Relaxed point defects in In2CdSnN4 (Pmn21)

Each is one defect in a periodic cell, named by the atoms that it adds and removes. Nearby atoms may have rearranged, and its site needn't be the most stable one. Unless it was free, the lattice is the bulk crystal's, which may come from another functional.

N in place of one Sn atom (Cd8In16N33Sn7, charge -3), loosely relaxed in r2SCAN+rVV10:
64
Lattice="7.1147 6.0865 -5.7128 7.1147 -6.0865 -5.7128 -7.1147 6.0865 -5.7128" pbc="T T T"
N 7.104 4.946 -15.053
In 5.299 4.074 -14.259
In 8.91 4.073 -14.26
N 3.538 1.184 -12.22
N 10.672 1.186 -12.22
N 1.168 4.103 -12.245
N 3.517 7.174 -12.206
N 5.372 4.103 -12.098
N 8.837 4.102 -12.1
N 1.677 10.172 -12.127
N 7.104 1.057 -12.028
Cd 3.325 5.044 -11.478
In 1.685 8.074 -11.476
In 1.732 2.038 -11.439
In 5.34 2.049 -11.409
In 8.868 2.049 -11.411
Sn 7.105 5.041 -11.43
Sn -0.009 11.108 -11.411
N 7.106 -1.067 -9.644
N 7.107 4.935 -9.368
N -1.903 2.026 -9.29
N 1.883 2.028 -9.288
N 9.009 2.05 -9.266
N 5.2 2.052 -9.264
N -1.933 8.166 -9.309
N 1.912 8.166 -9.311
N 3.539 5.165 -9.203
N 3.593 -0.941 -9.083
N 10.616 -0.942 -9.084
In 5.446 -2.001 -8.735
In 8.763 -2.003 -8.732
Cd -0.01 7.159 -8.686
Cd 7.104 0.941 -8.553
Cd -0.01 1.014 -8.572
Sn 10.649 1.049 -8.552
In 5.309 4.078 -8.569
In 8.904 4.076 -8.569
Sn 3.532 7.138 -8.576
Sn 3.56 1.05 -8.549
In -1.832 4.047 -8.53
In 1.816 4.048 -8.528
N -0.009 5.021 -8.371
N 5.927 -1.995 -6.536
N 3.579 1.089 -6.491
N 5.418 4.087 -6.414
N 7.108 -5.172 -6.28
N -0.009 0.931 -6.292
N 7.104 0.912 -6.343
N -1.811 3.991 -6.335
N 1.79 3.993 -6.333
Sn -0.01 5.062 -6.098
N 7.103 -1.59 -5.968
Cd 3.767 -1.043 -5.769
In 5.41 1.99 -5.762
In 5.365 -4.052 -5.728
In -1.812 1.977 -5.699
In 1.793 1.978 -5.698
Cd -3.591 5.119 -5.674
Cd 3.571 5.12 -5.674
N 3.558 -0.924 -3.493
N -1.888 2.005 -3.541
N 1.87 2.004 -3.54
Sn 3.564 1.048 -2.863
Cd -0.009 0.972 -2.847

N in place of one Sn atom (Cd8In16N33Sn7, charge +2, atomic moments summing to 0.7 μB), loosely relaxed in r2SCAN+rVV10:
64
Lattice="7.1147 6.0865 -5.7128 7.1147 -6.0865 -5.7128 -7.1147 6.0865 -5.7128" pbc="T T T"
N 7.105 4.934 -15.063
In 5.297 4.079 -14.275
In 8.913 4.079 -14.275
N 3.537 1.17 -12.214
N 10.674 1.171 -12.214
N 3.56 7.226 -12.201
N 7.106 0.947 -12.074
N 5.407 4.083 -12.117
N 8.801 4.082 -12.118
N 1.699 10.189 -12.109
N 1.197 4.073 -11.939
In 1.742 1.919 -11.386
In 5.337 2.045 -11.428
In 8.873 2.046 -11.428
Cd 3.509 5.125 -11.425
Sn 7.104 5.057 -11.411
In 1.802 8.145 -11.413
Sn -0.01 11.108 -11.415
N -0.008 4.286 -11.3
N -0.009 4.561 -9.976
N 7.106 -1.101 -9.427
N 7.105 4.945 -9.351
N -1.896 1.986 -9.26
N 1.877 1.984 -9.26
N 5.209 2.046 -9.28
N 9 2.046 -9.28
N -1.914 8.112 -9.263
N 1.894 8.111 -9.263
N 3.552 5.176 -9.178
N 3.622 -0.959 -9.078
N 10.589 -0.958 -9.079
In 1.801 4.049 -8.7
In -1.82 4.051 -8.701
Cd 7.105 0.997 -8.611
In 5.318 4.07 -8.56
In 8.892 4.07 -8.559
Sn 3.574 7.145 -8.565
Cd -0.01 7.229 -8.608
In 5.428 -1.995 -8.496
In 8.784 -1.994 -8.496
Cd -0.01 0.97 -8.526
Sn 3.573 1.041 -8.548
Sn 10.637 1.043 -8.549
N 3.535 1.14 -6.487
N -1.654 4.082 -6.542
N 1.635 4.082 -6.541
N 7.105 1.229 -6.42
N 5.396 4.103 -6.397
N 7.104 -5.18 -6.321
N -0.01 0.953 -6.258
N 5.901 -2.015 -6.226
Sn -0.009 5.061 -5.774
In 5.353 -4.167 -5.673
Cd 3.581 -0.96 -5.712
In -1.772 2.07 -5.719
In 1.751 2.07 -5.719
In 5.293 2.06 -5.7
Cd -3.508 5.093 -5.697
Cd 3.488 5.094 -5.698
N 3.543 -0.91 -3.465
N -1.888 2.088 -3.536
N 1.868 2.088 -3.536
Cd -0.01 0.99 -2.893
Sn 3.522 1.059 -2.852

N in place of one Sn atom (Cd8In16N33Sn7, charge -2, atomic moments summing to 0.7 μB), loosely relaxed in r2SCAN+rVV10:
64
Lattice="7.1147 6.0865 -5.7128 7.1147 -6.0865 -5.7128 -7.1147 6.0865 -5.7128" pbc="T T T"
N 7.105 4.946 -15.051
In 5.297 4.074 -14.261
In 8.913 4.073 -14.262
N 3.541 1.184 -12.225
N 10.67 1.184 -12.225
N 1.176 4.057 -12.221
N 3.522 7.18 -12.209
N 5.372 4.109 -12.099
N 8.837 4.109 -12.1
N 1.684 10.182 -12.129
N 7.104 1.06 -12.029
Cd 3.323 5.057 -11.48
In 1.69 8.083 -11.479
In 1.728 2.014 -11.444
In 5.342 2.052 -11.414
In 8.868 2.05 -11.416
Sn 7.105 5.045 -11.43
Sn -0.009 11.097 -11.412
N 7.105 -1.064 -9.638
N 7.107 4.937 -9.37
N -1.904 2.029 -9.293
N 1.883 2.03 -9.293
N 5.197 2.058 -9.27
N 9.012 2.056 -9.272
N -1.935 8.168 -9.31
N 1.916 8.167 -9.31
N 3.536 5.165 -9.206
N 3.594 -0.938 -9.081
N 10.615 -0.939 -9.081
In 5.451 -1.999 -8.716
In 8.759 -2.001 -8.716
Cd -0.01 7.157 -8.694
Cd 7.104 0.946 -8.554
Cd -0.01 1.015 -8.572
Sn 3.561 1.054 -8.554
Sn 10.648 1.053 -8.554
In 5.309 4.081 -8.57
In 8.905 4.078 -8.572
Sn 3.535 7.138 -8.581
In -1.826 4.049 -8.532
In 1.81 4.051 -8.53
N -0.009 5.027 -8.364
N 5.916 -2.036 -6.51
N 3.575 1.095 -6.496
N 5.411 4.097 -6.416
N 7.105 -5.191 -6.283
N -0.01 0.933 -6.295
N 7.105 0.949 -6.346
N -1.808 3.992 -6.335
N 1.788 3.992 -6.334
Sn -0.01 5.065 -6.094
N 7.103 -1.638 -5.956
Cd 3.77 -1.028 -5.77
In 5.406 1.998 -5.765
In 5.367 -4.073 -5.731
In -1.812 1.981 -5.695
In 1.792 1.982 -5.697
Cd -3.584 5.116 -5.671
Cd 3.563 5.115 -5.671
N 3.562 -0.923 -3.494
N -1.885 2.006 -3.54
N 1.866 2.004 -3.541
Sn 3.561 1.051 -2.868
Cd -0.009 0.974 -2.849

N in place of one In atom (Cd8In15N33Sn8, charge +2), loosely relaxed in r2SCAN+rVV10:
64
Lattice="7.1147 6.0865 -5.7128 7.1147 -6.0865 -5.7128 -7.1147 6.0865 -5.7128" pbc="T T T"
N 7.128 4.976 -15.045
In 5.328 4.036 -14.316
In 8.897 4.043 -14.257
Sn 3.506 7.071 -14.238
N 3.643 1.111 -12.235
N 10.722 1.08 -12.196
N 5.473 4.044 -12.159
N 3.53 7.111 -12.167
N 8.791 4.037 -12.107
N 1.694 10.151 -12.147
N 7.188 0.885 -11.998
N 1.463 3.473 -11.813
In 5.38 1.99 -11.503
In 8.921 2.001 -11.408
Cd 3.569 4.946 -11.422
Sn 7.123 5.04 -11.424
In 1.778 8.107 -11.414
Sn 0.14 11.22 -11.361
N 1.182 2.309 -11.152
N 1.583 2.149 -9.864
N -1.879 8.119 -9.377
N 7.15 -1.21 -9.335
N -1.948 1.999 -9.256
N 5.229 2.078 -9.326
N -0.074 4.962 -9.325
N 7.121 5.004 -9.343
N 1.898 8.107 -9.259
N 3.515 -0.938 -9.21
N 8.994 2.022 -9.248
N 3.543 5.124 -9.174
N 10.586 -1.016 -9.052
Sn 3.569 1.045 -8.77
In 5.303 -2.028 -8.62
Cd -0.06 1.003 -8.572
Cd 7.11 0.955 -8.63
In 1.746 4.097 -8.648
In 5.348 4.1 -8.561
In 8.913 4.073 -8.603
Cd -0.022 7.119 -8.561
Sn 3.553 7.098 -8.556
In 8.865 -2.205 -8.486
In -1.844 4.037 -8.517
Sn -3.495 7.098 -8.532
N 3.544 1.234 -6.7
N 5.387 -1.996 -6.455
N 1.689 4.013 -6.498
N -1.644 3.98 -6.375
N 5.539 4.207 -6.398
N 0.022 0.922 -6.332
N 7.148 0.887 -6.339
N 7.461 -4.702 -6.042
Cd 3.513 -0.896 -5.775
In 5.362 2.082 -5.807
Cd -3.523 5.128 -5.791
In 5.272 -3.973 -5.678
In -1.776 1.953 -5.688
In 1.784 2.011 -5.734
Sn 0.034 4.991 -5.716
Cd 3.539 5.038 -5.672
Sn 6.988 -1.036 -5.644
N 1.94 1.949 -3.599
N 3.568 -0.946 -3.513
N -1.873 1.99 -3.511
Cd 0.062 1.047 -2.845

N in place of one In atom (Cd8In15N33Sn8, charge -2), loosely relaxed in r2SCAN+rVV10:
64
Lattice="7.1147 6.0865 -5.7128 7.1147 -6.0865 -5.7128 -7.1147 6.0865 -5.7128" pbc="T T T"
N 7.107 4.933 -15.12
In 5.341 4.061 -14.316
In 8.872 4.081 -14.299
N 10.633 1.144 -12.204
N 3.217 1.609 -12.232
N 1.92 3.654 -12.193
N 5.47 4.097 -12.159
N 3.511 7.237 -12.23
N 8.779 4.067 -12.127
N 1.535 10.191 -12.105
N 6.983 0.979 -12
N 0.886 1.529 -11.996
N 1.997 2.26 -12.003
Cd 3.6 5.105 -11.456
In 8.836 2.023 -11.441
In 5.242 2.125 -11.409
Sn 0.1 4.807 -11.442
Sn 7.115 5.078 -11.405
In 1.73 8.142 -11.42
N 0.019 4.89 -9.387
N 7.076 -1.133 -9.322
N -1.918 2.04 -9.312
N 5.194 2.022 -9.276
N 8.968 2.037 -9.279
N 7.08 4.96 -9.339
N 1.873 8.115 -9.265
N 3.549 -0.943 -9.205
N 3.56 5.16 -9.184
N -1.889 8.081 -9.212
N 10.67 -0.926 -9.145
In 8.908 -2.078 -8.743
In 5.296 -2.05 -8.555
Cd -0.055 0.966 -8.621
Cd 7.092 0.999 -8.559
Sn 10.653 1.058 -8.591
In -1.79 4.046 -8.564
Cd 0.003 7.036 -8.578
Sn 3.59 0.99 -8.476
N 1.859 2.006 -8.489
In 5.311 4.046 -8.518
In 1.809 4.088 -8.525
In 8.851 4.064 -8.538
Sn 3.541 7.128 -8.547
N 5.507 -2.192 -6.408
N 3.687 0.945 -6.402
N 5.424 3.886 -6.382
N -1.789 4.14 -6.39
N 1.613 4.175 -6.353
N 7.216 0.734 -6.291
N -0.095 0.939 -6.29
In 1.785 2.008 -6.034
In 5.542 -4.295 -5.77
Cd -3.738 5.242 -5.761
Sn 6.966 5.255 -5.775
Cd 3.619 -1.156 -5.653
In 5.429 1.884 -5.665
In -1.817 2.06 -5.706
Sn -0.085 5.087 -5.678
Cd 3.586 5.067 -5.734
N 1.851 2.021 -3.792
N -1.902 2.013 -3.547
N 3.533 -0.937 -3.352
Sn 3.46 1.085 -2.954
Cd 0.035 1.033 -2.832

N in place of one In atom (Cd8In15N33Sn8, charge +3, atomic moments summing to 0.7 μB), loosely relaxed in r2SCAN+rVV10:
64
Lattice="7.1147 6.0865 -5.7128 7.1147 -6.0865 -5.7128 -7.1147 6.0865 -5.7128" pbc="T T T"
N 7.124 4.981 -15.039
In 5.323 4.057 -14.318
In 8.884 4.042 -14.248
N 3.789 0.989 -12.294
N 10.712 1.082 -12.198
N 5.456 4.062 -12.158
N 3.527 7.137 -12.178
N 8.778 4.045 -12.1
N 1.669 10.146 -12.15
N 7.165 0.892 -12.001
N 1.485 3.458 -11.834
In 8.919 2.009 -11.412
In 5.44 2.052 -11.45
Cd 3.57 4.997 -11.415
Sn 7.116 5.058 -11.419
In 1.768 8.103 -11.412
Sn 0.123 11.221 -11.355
N 1.211 2.287 -11.175
N 1.609 2.135 -9.884
N -1.866 8.128 -9.365
N 7.134 -1.199 -9.339
N -1.938 1.992 -9.264
N 8.99 2.023 -9.257
N 5.214 2.082 -9.303
N -0.064 4.954 -9.33
N 7.113 5.008 -9.341
N 1.896 8.113 -9.259
N 3.513 -0.938 -9.19
N 3.54 5.129 -9.174
N 10.58 -1.009 -9.054
Sn 3.58 1.031 -8.712
In 1.754 4.089 -8.656
In 5.304 -2.034 -8.606
Cd -0.047 1.008 -8.575
Cd 7.115 0.96 -8.62
In 8.895 4.066 -8.602
Cd -0.006 7.109 -8.57
Sn 3.549 7.103 -8.556
In 8.853 -2.174 -8.494
Sn 10.622 0.992 -8.534
In -1.829 4.022 -8.532
In 5.34 4.114 -8.548
N 3.546 1.227 -6.655
N 1.676 4.018 -6.502
N 5.393 -2.007 -6.447
N -1.665 4.016 -6.382
N 5.526 4.205 -6.388
N 0.007 0.939 -6.331
N 7.146 0.879 -6.336
N 7.487 -4.721 -6.063
Cd 3.514 -0.921 -5.774
In 5.376 2.086 -5.803
In 5.275 -3.988 -5.684
In -1.787 1.971 -5.691
In 1.77 2.021 -5.737
Cd -3.562 5.03 -5.741
Sn 0.03 4.998 -5.715
Cd 3.529 5.043 -5.673
Sn 6.999 -1.048 -5.648
N 1.919 1.967 -3.588
N 3.568 -0.96 -3.497
N -1.881 1.997 -3.518
Sn 3.609 1.014 -2.937
Cd 0.04 1.047 -2.845

N in place of one In atom (Cd8In15N33Sn8, charge +1, atomic moments summing to 0.7 μB), loosely relaxed in r2SCAN+rVV10:
64
Lattice="7.1147 6.0865 -5.7128 7.1147 -6.0865 -5.7128 -7.1147 6.0865 -5.7128" pbc="T T T"
N 7.135 4.989 -15.054
In 5.334 4.048 -14.329
In 8.902 4.054 -14.262
Sn 3.5 7.072 -14.231
N 3.65 1.11 -12.239
N 10.723 1.089 -12.192
N 5.474 4.049 -12.169
N 3.523 7.098 -12.156
N 8.788 4.042 -12.108
N 1.698 10.14 -12.148
N 7.191 0.882 -11.997
N 1.479 3.496 -11.818
In 5.388 1.995 -11.505
In 8.925 2.005 -11.406
Cd 3.546 4.914 -11.421
Sn 7.12 5.045 -11.424
In 1.765 8.098 -11.412
Sn 0.158 11.256 -11.375
N 1.247 2.277 -11.165
N 1.623 2.138 -9.831
N -1.883 8.128 -9.389
N 7.158 -1.222 -9.321
N 5.233 2.074 -9.331
N -0.085 4.967 -9.321
N 7.115 5.009 -9.343
N 1.897 8.11 -9.253
N 3.523 -0.933 -9.211
N -1.96 2.002 -9.238
N 8.984 2.017 -9.244
N 3.532 5.119 -9.166
N 10.584 -1.013 -9.057
Sn 3.506 1.083 -8.844
In 5.297 -2.023 -8.605
Cd -0.049 1.026 -8.58
Cd 7.092 0.951 -8.621
In 1.725 4.084 -8.645
In 5.344 4.093 -8.562
In 8.908 4.071 -8.604
Cd -0.027 7.113 -8.568
Sn 3.554 7.096 -8.551
In -1.851 4.041 -8.519
Sn -3.495 7.1 -8.538
In 8.876 -2.216 -8.448
N 3.533 1.25 -6.746
N 1.689 4.019 -6.49
N 5.371 -1.999 -6.444
N -1.641 3.979 -6.371
N 5.552 4.215 -6.397
N 0.019 0.926 -6.332
N 7.137 0.872 -6.328
N 7.439 -4.719 -6.028
Cd 3.519 -0.876 -5.797
In 5.352 2.075 -5.828
Cd -3.522 5.123 -5.789
In 5.301 -3.988 -5.667
Sn 7.012 -1.077 -5.651
In -1.781 1.95 -5.683
In 1.79 2.012 -5.738
Sn 0.036 4.99 -5.701
Cd 3.545 5.042 -5.674
N 1.939 1.949 -3.603
N 3.558 -0.943 -3.519
N -1.869 1.986 -3.506
Cd 0.07 1.049 -2.805

N in place of one In atom (Cd8In15N33Sn8, charge -1, atomic moments summing to 0.7 μB), loosely relaxed in r2SCAN+rVV10:
64
Lattice="7.1147 6.0865 -5.7128 7.1147 -6.0865 -5.7128 -7.1147 6.0865 -5.7128" pbc="T T T"
N 7.112 4.919 -15.104
In 5.341 4.059 -14.3
In 8.88 4.073 -14.286
N 3.197 1.621 -12.272
N 10.649 1.138 -12.194
N 1.901 3.669 -12.194
N 3.507 7.232 -12.222
N 0.857 1.542 -12.109
N 1.964 2.263 -12.083
N 5.466 4.09 -12.146
N 8.784 4.06 -12.114
N 1.54 10.193 -12.092
N 6.979 0.974 -11.991
In 8.84 2.015 -11.434
In 5.229 2.117 -11.406
Sn 0.088 4.818 -11.436
Cd 3.598 5.1 -11.45
Sn 7.117 5.067 -11.404
In 1.731 8.139 -11.411
N 0.023 4.893 -9.381
N 7.078 -1.134 -9.316
N -1.919 2.045 -9.299
N 5.188 2.021 -9.272
N 8.967 2.038 -9.272
N 7.083 4.957 -9.334
N 1.875 8.112 -9.255
N 3.552 -0.944 -9.196
N 3.561 5.157 -9.178
N -1.884 8.084 -9.21
N 10.681 -0.921 -9.141
In 8.918 -2.06 -8.757
Cd -0.063 0.957 -8.605
Cd 7.089 1.002 -8.558
Sn 10.651 1.061 -8.582
In -1.785 4.051 -8.56
Cd 0.007 7.037 -8.568
In 5.297 -2.048 -8.545
Sn 3.586 0.99 -8.473
N 1.849 2 -8.505
In 5.311 4.045 -8.518
In 1.811 4.084 -8.524
In 8.851 4.062 -8.526
Sn 3.542 7.123 -8.54
N 5.502 -2.19 -6.397
N 3.685 0.953 -6.396
N 5.435 3.9 -6.378
N -1.778 4.135 -6.386
N 7.216 0.737 -6.287
N -0.093 0.935 -6.27
N 1.621 4.173 -6.348
In 1.786 2.01 -6.042
In 5.534 -4.283 -5.752
Cd -3.72 5.206 -5.751
Sn 6.975 5.24 -5.752
In 5.432 1.889 -5.666
In -1.822 2.056 -5.707
Sn -0.077 5.084 -5.674
Cd 3.592 5.066 -5.73
Cd 3.616 -1.15 -5.65
N 1.87 2.04 -3.803
N -1.909 2.019 -3.544
N 3.533 -0.934 -3.34
Sn 3.467 1.087 -2.973
Cd 0.039 1.047 -2.948

Cd in place of one N atom (Cd9In16N31Sn8, charge +1), loosely relaxed in r2SCAN+rVV10:
64
Lattice="7.1147 6.0865 -5.7128 7.1147 -6.0865 -5.7128 -7.1147 6.0865 -5.7128" pbc="T T T"
N 7.111 4.9 -15.082
In 5.216 4.124 -14.414
In 9.006 4.122 -14.416
Sn 3.583 7.129 -14.248
Cd 7.111 2.3 -13.489
N 3.547 1.085 -12.242
N 10.675 1.082 -12.243
N 5.497 3.926 -12.233
N 8.72 3.922 -12.236
N 1.693 3.986 -12.217
N 3.572 7.152 -12.197
N 1.667 10.108 -12.114
N 7.111 0.957 -11.738
In 1.754 1.973 -11.477
Cd 3.569 4.999 -11.481
Sn 7.11 4.987 -11.458
In 1.749 8.052 -11.497
In 5.217 1.969 -11.285
In 9.006 1.967 -11.287
N 7.11 -1.193 -9.404
N 7.113 4.922 -9.395
N -1.87 2.02 -9.311
N 1.866 2.024 -9.308
N -1.778 8.03 -9.291
N 1.773 8.028 -9.294
N 3.604 -0.894 -9.225
N 10.615 -0.896 -9.22
N 5.186 2.044 -9.177
N 9.037 2.044 -9.178
N 3.543 5.118 -9.195
Cd 0.006 6.174 -9.151
In 5.325 -2.07 -8.654
Cd 7.111 0.962 -8.694
In 8.893 -2.069 -8.648
Cd -0.001 0.961 -8.595
Sn -3.51 7.095 -8.584
Sn 3.505 7.094 -8.586
Sn 3.525 1.043 -8.533
In -1.833 4.002 -8.531
In 1.829 4.004 -8.52
In 5.333 4.077 -8.546
In 8.893 4.077 -8.548
N 5.403 -2.106 -6.512
N 3.539 1.064 -6.482
N 7.112 0.885 -6.422
N -1.669 3.984 -6.404
N 1.668 3.98 -6.393
N 5.443 4.02 -6.399
N 7.112 -5.207 -6.335
N -0.001 0.866 -6.328
Sn 7.101 -1.13 -5.894
In 5.353 -4.116 -5.767
Cd 3.534 -1.09 -5.771
In 5.361 1.965 -5.781
Cd -3.545 5.049 -5.776
Sn 0 5.008 -5.75
Cd 3.541 5.048 -5.772
In -1.76 1.948 -5.706
In 1.757 1.946 -5.699
Sn 7.112 5.011 -5.722
N -1.935 1.973 -3.571
N 1.928 1.974 -3.564
N 3.568 -0.967 -3.484
Cd -0.004 0.983 -2.897

Cd in place of one N atom (Cd9In16N31Sn8, charge +3), loosely relaxed in r2SCAN+rVV10:
64
Lattice="7.1147 6.0865 -5.7128 7.1147 -6.0865 -5.7128 -7.1147 6.0865 -5.7128" pbc="T T T"
N 7.111 4.928 -15.04
In 5.323 3.962 -14.277
In 8.903 4.046 -14.261
Sn 3.553 7.153 -14.269
In 1.885 2.071 -12.425
N 3.698 1.052 -12.346
N 10.675 1.132 -12.202
N 1.713 4.151 -12.237
N 3.59 7.241 -12.211
N 8.795 4.044 -12.112
N 5.473 4.057 -12.118
N 1.693 10.161 -12.092
N 7.129 0.946 -12.041
In 5.361 2.021 -11.425
In 8.891 2.015 -11.417
Sn 0.038 5.056 -11.449
Cd 3.596 5.102 -11.439
In 1.788 8.114 -11.431
Sn 0.038 11.142 -11.39
Sn 7.149 4.97 -11.325
Cd 0.969 1.957 -9.831
N 7.078 -1.08 -9.381
N 0.075 4.845 -9.379
N -1.784 8.081 -9.365
N -1.812 1.996 -9.269
N 5.162 2.044 -9.268
N 9.008 2.032 -9.263
N 7.15 4.919 -9.275
N 1.909 8.12 -9.281
N 10.766 -0.898 -9.158
N 3.603 5.185 -9.157
N 3.522 -0.893 -9.129
In 8.925 -1.835 -8.723
Sn -3.376 7.012 -8.707
Cd 7.092 1.044 -8.582
In -1.748 4.027 -8.556
Cd 0.061 7.064 -8.595
In 5.322 -1.947 -8.542
Sn 3.491 1.081 -8.549
In 5.341 4.062 -8.545
In 8.949 4.051 -8.524
Sn 3.56 7.163 -8.543
In 1.87 4.252 -8.404
Cd -0.488 0.602 -8.115
N 3.537 1.177 -6.483
N 5.482 -2.011 -6.404
N -1.664 4.062 -6.417
N 5.492 4.098 -6.407
N 7.149 0.931 -6.316
N 1.687 4.062 -6.298
N 7.209 -5.061 -6.095
N -0.012 0.919 -6.035
Cd 3.566 -1.006 -5.784
In 5.39 2.042 -5.795
In 5.305 -4.026 -5.739
Cd -3.548 5.095 -5.69
Sn -0.03 5.078 -5.717
Cd 3.629 5.111 -5.702
In 1.779 2.027 -5.609
In -1.812 2.085 -5.627
N 3.605 -1.03 -3.517
N -1.899 2.094 -3.483
N 1.963 2.041 -3.374
Cd -0.082 0.963 -2.966

Cd in place of one N atom (Cd9In16N31Sn8, charge +5), loosely relaxed in r2SCAN+rVV10:
64
Lattice="7.1147 6.0865 -5.7128 7.1147 -6.0865 -5.7128 -7.1147 6.0865 -5.7128" pbc="T T T"
N 7.154 4.985 -15.049
In 8.899 4.019 -14.276
In 5.353 4.07 -14.267
In 1.492 1.875 -12.344
N 3.545 7.4 -12.287
N 10.652 1.093 -12.249
N 3.534 1.192 -12.182
N 5.429 4.018 -12.097
N 8.802 4.043 -12.142
N 1.674 10.181 -12.111
N 7.196 0.865 -12.029
N 1.761 4.008 -12.043
Cd 3.714 5.388 -11.609
In 5.484 1.936 -11.541
In 8.911 2.022 -11.447
Sn 0.041 5.018 -11.398
Sn 7.135 4.991 -11.434
In 1.744 8.153 -11.437
Sn -0.005 11.094 -11.398
Cd 3.118 3.04 -10.428
N 4.908 2.121 -9.357
N 7.11 4.842 -9.389
N 7.117 -1.096 -9.263
N -1.879 2.079 -9.287
N 8.97 2.069 -9.303
N 0.028 4.912 -9.339
N 1.868 8.098 -9.298
N 3.553 5.108 -9.193
N -1.852 8.131 -9.224
N 3.588 -1.017 -9.149
N 10.738 -0.871 -9.11
In 8.976 -1.909 -8.61
Sn 10.652 1.125 -8.617
Sn -3.476 7.096 -8.574
Cd 0.016 7.098 -8.59
Sn 3.539 7.152 -8.591
In 5.388 -2.108 -8.522
Cd -0.23 0.893 -8.469
Cd 7.173 1.03 -8.546
In -1.774 4.079 -8.53
In 5.365 4.091 -8.464
In 8.912 4.08 -8.542
Sn 3.802 0.769 -8.306
In 1.731 4.456 -8.254
N 6.887 -5.28 -6.439
N 5.496 -2.045 -6.388
N 5.449 3.992 -6.353
N -1.66 4.122 -6.389
N -0.001 0.921 -6.253
N 7.116 0.9 -6.303
N 3.547 1.092 -6.348
N 1.692 4.026 -6.222
In 5.287 -4.068 -5.715
In -1.773 2.104 -5.749
Cd -3.571 5.115 -5.713
Cd 3.633 5.104 -5.658
Cd 3.569 -1.119 -5.642
In 1.741 1.98 -5.576
In 5.388 1.997 -5.639
Sn -0.018 5.035 -5.603
N -1.942 2.034 -3.621
N 3.575 -0.944 -3.408
N 1.86 2.025 -3.34
Cd -0.186 0.856 -3.068

Cd in place of one N atom (Cd9In16N31Sn8, charge -1), loosely relaxed in r2SCAN+rVV10:
64
Lattice="7.1147 6.0865 -5.7128 7.1147 -6.0865 -5.7128 -7.1147 6.0865 -5.7128" pbc="T T T"
N 7.12 4.909 -15.088
In 5.299 4.012 -14.266
In 8.972 4.113 -14.298
N 3.589 1.124 -12.33
N 1.7 4.16 -12.289
N 10.693 1.181 -12.212
N 3.58 7.252 -12.21
N 5.452 4.061 -12.119
N 8.796 4.054 -12.148
N 1.703 10.156 -12.095
N 7.101 0.969 -11.983
In 1.751 2.073 -11.845
In 5.304 2.022 -11.408
In 8.891 2.03 -11.439
Sn 7.14 4.989 -11.379
Sn 0.055 5.085 -11.429
Cd 3.557 5.102 -11.43
In 1.796 8.128 -11.393
N 7.131 -1.109 -9.352
N -0.102 5.213 -9.38
Cd 1.419 1.895 -9.257
N 5.208 2.004 -9.257
N -1.987 2.052 -9.275
N 8.95 2.058 -9.288
N 7.097 4.866 -9.34
N -1.879 8.148 -9.307
N 1.929 8.153 -9.251
N 3.742 -1.133 -9.161
N 10.746 -0.873 -9.172
N 3.548 5.204 -9.149
In 8.959 -1.983 -8.73
Cd 7.098 1.011 -8.581
In 5.277 4.035 -8.559
In -1.737 4.086 -8.593
Sn 3.599 7.173 -8.553
In 5.47 -2.127 -8.504
Sn 3.648 0.828 -8.507
Sn 10.566 1.075 -8.549
In 8.904 4.066 -8.531
In 1.672 4.383 -8.469
Cd 0.007 7.253 -8.524
Cd -0.626 0.646 -8.29
N 7.071 -5.194 -6.437
N 5.526 -2.056 -6.364
N 3.661 1.06 -6.422
N -1.635 4.073 -6.445
N 5.475 4.051 -6.419
N 7.178 0.963 -6.332
N 1.711 4.148 -6.307
N 0.002 0.911 -6.202
In 1.837 2.034 -5.826
In 5.39 -4.082 -5.699
Cd 3.599 -1.075 -5.709
In 5.414 2.023 -5.725
In -1.771 2.081 -5.687
Cd -3.521 5.123 -5.711
Sn -0.015 5.085 -5.68
Cd 3.636 5.135 -5.725
Sn 7.135 5.053 -5.735
N -1.827 1.979 -3.564
N 1.929 2.03 -3.627
N 3.556 -0.987 -3.448
Cd 0.049 0.936 -2.996
Sn 3.603 1.002 -2.965

Cd in place of one N atom (Cd9In16N31Sn8, charge -3), loosely relaxed in r2SCAN+rVV10:
64
Lattice="7.1147 6.0865 -5.7128 7.1147 -6.0865 -5.7128 -7.1147 6.0865 -5.7128" pbc="T T T"
N 7.097 4.834 -15.193
In 5.352 4.038 -14.212
In 8.841 4.039 -14.21
Sn 3.604 7.135 -14.209
N 3.531 1.067 -12.254
N 10.665 1.069 -12.238
N 3.403 7.235 -12.167
N 1.664 10.103 -12.184
N 5.377 3.831 -12.072
N 8.811 3.836 -12.07
N 1.654 4.147 -12.142
N 7.1 0.869 -11.98
In 1.834 2.109 -11.596
Cd 3.618 5.098 -11.452
In 5.304 1.854 -11.377
In 8.891 1.86 -11.371
Sn 7.092 4.857 -11.418
Sn -0.018 5.049 -11.369
In 1.677 8.113 -11.385
N 7.096 -1.15 -9.355
Cd 0.017 1.016 -9.421
N -1.971 2.087 -9.398
N 1.979 2.111 -9.433
N -0.017 4.932 -9.315
N 7.098 4.878 -9.311
N -1.886 8.102 -9.255
N 5.205 1.944 -9.236
N 9.01 1.948 -9.233
N 3.533 5.133 -9.18
N 1.85 8.101 -9.248
N 3.476 -0.928 -9.092
N 10.719 -0.928 -9.09
In 8.906 -1.962 -8.565
In 5.275 4.002 -8.62
In 8.92 4.003 -8.615
Sn 3.508 7.09 -8.566
In 5.29 -1.956 -8.55
Cd 7.107 0.979 -8.539
Sn 3.488 1.052 -8.51
In -1.808 4.04 -8.523
In 1.776 4.043 -8.526
Cd -0.02 7.065 -8.523
Cd -0.043 1.055 -6.853
N 3.668 1.148 -6.466
N 5.412 4.02 -6.475
N 5.424 -1.948 -6.414
N -1.806 4.238 -6.379
N 1.766 4.231 -6.379
N 7.092 0.909 -6.276
N 7.1 -5.138 -6.244
In 5.253 -3.986 -5.856
Sn 7.096 4.976 -5.843
Cd 3.459 -0.987 -5.742
In 5.392 2.03 -5.678
Sn -0.02 4.987 -5.703
In -1.982 2.172 -5.622
In 1.93 2.159 -5.649
Cd -3.696 5.12 -5.637
Cd 3.654 5.116 -5.635
N 3.549 -0.961 -3.474
N 1.907 2.065 -3.469
N -1.949 2.074 -3.445
Cd -0.021 0.982 -2.961
Sn 3.57 1.001 -2.87
